Relaxed surfaces of In3AlAs4 (P-43m)

Miller indices refer to the conventional cell with roughly a = 6.1 Å. A slab's termination, or an adsorbate's site, needn't be the most stable one. Unless it was free, the lattice is the bulk crystal's, which may come from another functional.

A (110) slab (3 Al, 12 As and 9 In atoms), relaxed in r2SCAN+rVV10 with the first 8 atoms held:
24
Lattice="5.9156 0 0 0 8.3659 0 0 0 24.8875" pbc="T T F"
In 0 0 11.353
As 4.5 2.182 11.353
Al 0 4.183 11.353
As 4.5 6.184 11.353
In 2.958 2.091 13.444
As 1.415 4.183 13.354
In 2.958 6.274 13.444
As 1.415 0 13.534
As 4.321 1.977 6.819
As 4.321 6.389 6.819
In 5.526 4.183 7.512
Al 5.505 0 7.596
In 3.026 2.095 9.137
In 3.026 6.271 9.137
As 1.446 0 9.157
As 1.448 4.183 9.352
Al 0.046 0 15.62
As 4.533 2.006 15.556
As 4.533 6.36 15.556
In 0.087 4.183 15.664
In 2.566 2.061 17.241
In 2.566 6.305 17.241
As 1.121 0 17.832
As 1.321 4.183 18.02

A (100) slab (3 Al, 12 As and 9 In atoms), relaxed in r2SCAN+rVV10:
24
Lattice="5.9156 0 0 0 5.9156 0 0 0 32.0868" pbc="T T F"
In 2.958 0 8.203
As 4.8 1.643 8.448
As 1.115 4.272 8.448
Al 0 0 10.008
In 2.958 2.958 9.961
As 1.437 1.406 11.454
As 4.479 4.51 11.454
In 0 2.958 13
In 2.958 0 13.05
As 4.514 1.422 14.599
As 1.402 4.493 14.599
Al 0 0 16.043
In 2.958 2.958 16.043
As 1.422 1.402 17.488
As 4.493 4.514 17.488
In 0 2.958 19.037
In 2.958 0 19.087
As 4.51 1.437 20.633
As 1.406 4.479 20.633
Al 0 0 22.079
In 2.958 2.958 22.126
As 1.643 1.115 23.639
As 4.272 4.8 23.639
In 0 2.958 23.884

A (210) slab (4 Al, 16 As and 12 In atoms), relaxed in r2SCAN+rVV10 with the first 12 atoms held:
32
Lattice="5.9156 0 0 0 13.2277 0 0 0 24.8083" pbc="T T F"
As 1.415 9.949 10.967
As 4.5 3.392 11.081
Al 0 5.291 11.714
In 2.958 11.905 11.714
As 4.5 7.19 12.347
As 1.415 0.633 12.461
In 2.958 2.646 13.037
In 0 9.259 13.037
As 1.415 4.658 13.613
As 4.5 11.329 13.727
Al 0 0 14.36
In 2.958 6.614 14.36
In 0.428 7.592 7.035
As 2.025 10.422 7.295
As 1.345 1.935 8.025
As 3.997 9.042 8.168
In 2.585 12.861 8.164
Al 0.017 10.466 9.029
In 2.565 3.807 9.366
As 1.175 6 9.618
As 4.642 12.478 9.678
In 0.075 1.375 10.298
In 2.933 7.882 10.327
As 1.636 8.707 15.06
As 4.348 1.86 15.187
In 5.591 4.205 15.562
In 3.055 10.83 15.852
Al 5.631 8.392 16.441
As 0.956 12.31 16.508
In 1.806 1.878 16.677
As 4.355 6.267 16.657
As 5.18 10.62 17.502

A (210) slab (8 Al, 32 As and 24 In atoms), relaxed in r2SCAN+rVV10:
64
Lattice="11.8312 0 0 0 13.2277 0 0 0 24.9222" pbc="T T F"
As 1.187 12.503 7.449
As 4.634 5.868 7.507
As 10.238 6.51 7.466
In 1.977 9.975 7.781
As 8.289 11.666 7.902
In 0.172 4.876 8.094
Al 11.662 8.287 8.49
In 2.763 0.841 8.657
As 7.163 3.213 8.737
Al 5.465 7.616 8.802
In 8.535 0.938 8.856
As 4.418 9.816 8.999
As 10.065 10.274 9.087
As 1.637 3.225 9.31
In 8.774 5.216 9.524
In 3.274 5.384 9.61
In 6.218 11.667 9.681
In 0.048 12.014 9.836
As 4.743 0.638 10.315
As 1.372 7.303 10.281
As 7.38 7.331 10.332
As 10.5 0.852 10.571
Al 6.074 2.697 10.909
Al 0.013 2.785 11.161
In 2.996 9.217 11.187
In 8.91 9.301 11.226
As 10.371 4.673 11.646
As 4.592 4.521 11.724
As 1.422 11.187 11.937
As 7.387 11.249 12.006
In 3.102 13.177 12.326
In 0.096 6.641 12.454
In 6.011 6.586 12.469
In 9.017 0.051 12.596
As 1.471 1.979 12.916
As 7.337 2.041 12.986
As 10.507 8.707 13.198
As 4.456 8.554 13.276
In 2.995 3.927 13.696
In 8.911 4.011 13.735
Al 5.929 10.443 13.761
Al 0.158 10.531 14.014
As 4.584 12.376 14.351
As 1.465 5.896 14.59
As 7.287 5.925 14.641
As 10.658 12.59 14.607
In 5.964 1.213 15.086
In 0.302 1.561 15.241
In 9.19 7.844 15.313
In 2.859 8.012 15.398
As 7.553 10.003 15.613
As 4.149 2.954 15.835
As 10.334 3.412 15.923
Al 11.381 5.612 16.121
In 2.619 12.289 16.066
As 1.247 10.014 16.185
In 8.679 12.387 16.265
Al 5.747 4.941 16.432
In 6.087 8.352 16.829
As 2.373 1.562 17.02
In 7.893 3.252 17.141
As 10.549 7.36 17.415
As 7.103 0.724 17.474
As 4.322 6.718 17.457

A (110) slab (5 Al, 20 As and 15 In atoms), relaxed in r2SCAN+rVV10 with the first 16 atoms held:
40
Lattice="5.9156 0 0 0 8.3659 0 0 0 33.2534" pbc="T T F"
In 2.958 2.091 13.444
As 1.415 4.183 13.354
In 2.958 6.274 13.444
As 1.415 0 13.534
Al 0 0 15.536
As 4.5 2.001 15.536
In 0 4.183 15.536
As 4.5 6.364 15.536
As 1.415 0 17.537
In 2.958 2.091 17.627
In 2.958 6.274 17.627
As 1.415 4.183 17.717
In 0 0 19.719
As 4.5 2.182 19.719
Al 0 4.183 19.719
As 4.5 6.184 19.719
As 4.307 1.978 6.768
As 4.307 6.388 6.768
In 5.5 4.183 7.487
Al 5.481 0 7.56
As 1.415 0 9.133
In 2.989 2.095 9.069
In 2.989 6.271 9.069
As 1.421 4.183 9.328
In 5.904 0 11.348
As 4.459 2.184 11.283
Al 5.907 4.183 11.346
As 4.459 6.182 11.283
In 2.948 2.109 21.822
As 1.353 4.183 21.791
In 2.948 6.257 21.822
As 1.394 0 21.949
Al 0.015 0 24.023
As 4.5 2.003 23.952
As 4.5 6.363 23.952
In 0.038 4.183 24.107
In 2.533 2.055 25.638
In 2.533 6.311 25.638
As 1.085 0 26.238
As 1.307 4.183 26.438
